Relaxed point defects in HfSi (Cmcm)

Each is one defect in a periodic cell, named by the atoms that it adds and removes. Nearby atoms may have rearranged, and its site needn't be the most stable one. Unless it was free, the lattice is the bulk crystal's, which may come from another functional.

One Hf vacancy (Hf23Si24), relaxed in r2SCAN:
47
Lattice="0 9.7976 0 5.5426 -4.8988 -7.4538 -5.5426 4.8988 -7.4538" pbc="T T T"
Si 0 4.063 -13.976
Si 1.763 0.799 -12.169
Si -1.763 10.596 -12.169
Hf -1.858 3.48 -12.101
Hf 1.858 3.48 -12.101
Si 0 5.665 -12.132
Hf 0 8.364 -12.108
Si 1.861 -0.749 -10.271
Si 0 4.118 -10.253
Hf -1.845 6.325 -10.255
Hf 1.845 6.325 -10.255
Si -1.861 9.048 -10.271
Hf 0 1.429 -10.246
Hf 3.685 -1.419 -8.397
Si 1.853 0.761 -8.383
Hf -1.846 3.465 -8.372
Hf 1.846 3.465 -8.372
Si 0 5.665 -8.394
Hf -3.685 8.379 -8.397
Hf 0 8.374 -8.402
Si -1.853 10.559 -8.383
Si -3.78 5.698 -8.329
Si 3.78 5.698 -8.329
Si 1.848 -0.79 -6.522
Hf 0 1.429 -6.522
Hf 3.693 1.43 -6.522
Si -3.721 4.137 -6.522
Si 0 4.132 -6.522
Si 3.721 4.137 -6.522
Hf -1.832 6.322 -6.522
Hf 1.832 6.322 -6.522
Si -1.848 9.007 -6.522
Hf -3.693 11.227 -6.522
Si 1.853 0.761 -4.661
Hf -1.846 3.465 -4.672
Hf 1.846 3.465 -4.672
Si -1.853 10.559 -4.661
Si 0 5.665 -4.65
Hf 0 8.374 -4.642
Si 1.861 -0.749 -2.774
Hf 0 1.429 -2.799
Si 0 4.118 -2.791
Hf -1.845 6.325 -2.789
Hf 1.845 6.325 -2.789
Si -1.861 9.048 -2.774
Si 0 5.665 -0.912
Hf 0 8.364 -0.937

One Si vacancy (Hf24Si23), relaxed in r2SCAN:
47
Lattice="0 9.7976 0 5.5426 -4.8988 -7.4538 -5.5426 4.8988 -7.4538" pbc="T T T"
Hf 0 1.433 -13.976
Si 0 5.554 -12.228
Si 1.844 0.761 -12.103
Hf -1.838 3.463 -12.112
Hf 1.838 3.463 -12.112
Hf 0 8.352 -12.103
Si -1.844 10.558 -12.103
Si 0 4.139 -10.265
Hf -1.835 6.327 -10.261
Hf 1.835 6.327 -10.261
Si 1.858 -0.781 -10.24
Hf 0 1.435 -10.249
Si -1.858 9.016 -10.24
Hf 3.705 -1.436 -8.386
Si 1.844 0.766 -8.391
Hf -1.846 3.467 -8.38
Hf 1.846 3.467 -8.38
Si -3.699 5.659 -8.395
Si 0 5.674 -8.384
Si 3.699 5.659 -8.395
Hf -3.705 8.362 -8.386
Hf 0 8.375 -8.373
Si -1.844 10.564 -8.391
Si 1.891 -0.767 -6.522
Hf 0 1.429 -6.522
Hf 3.673 1.456 -6.522
Si -3.71 4.137 -6.522
Si 0 4.128 -6.522
Si 3.71 4.137 -6.522
Hf -1.859 6.328 -6.522
Hf 1.859 6.328 -6.522
Si -1.891 9.031 -6.522
Hf -3.673 11.254 -6.522
Si 1.844 0.766 -4.653
Hf -1.846 3.467 -4.664
Hf 1.846 3.467 -4.664
Si 0 5.674 -4.66
Hf 0 8.375 -4.671
Si -1.844 10.564 -4.653
Si 1.858 -0.781 -2.804
Hf 0 1.435 -2.795
Si 0 4.139 -2.779
Hf -1.835 6.327 -2.784
Hf 1.835 6.327 -2.784
Si -1.858 9.016 -2.804
Hf 0 8.352 -0.942
Si 0 5.554 -0.816
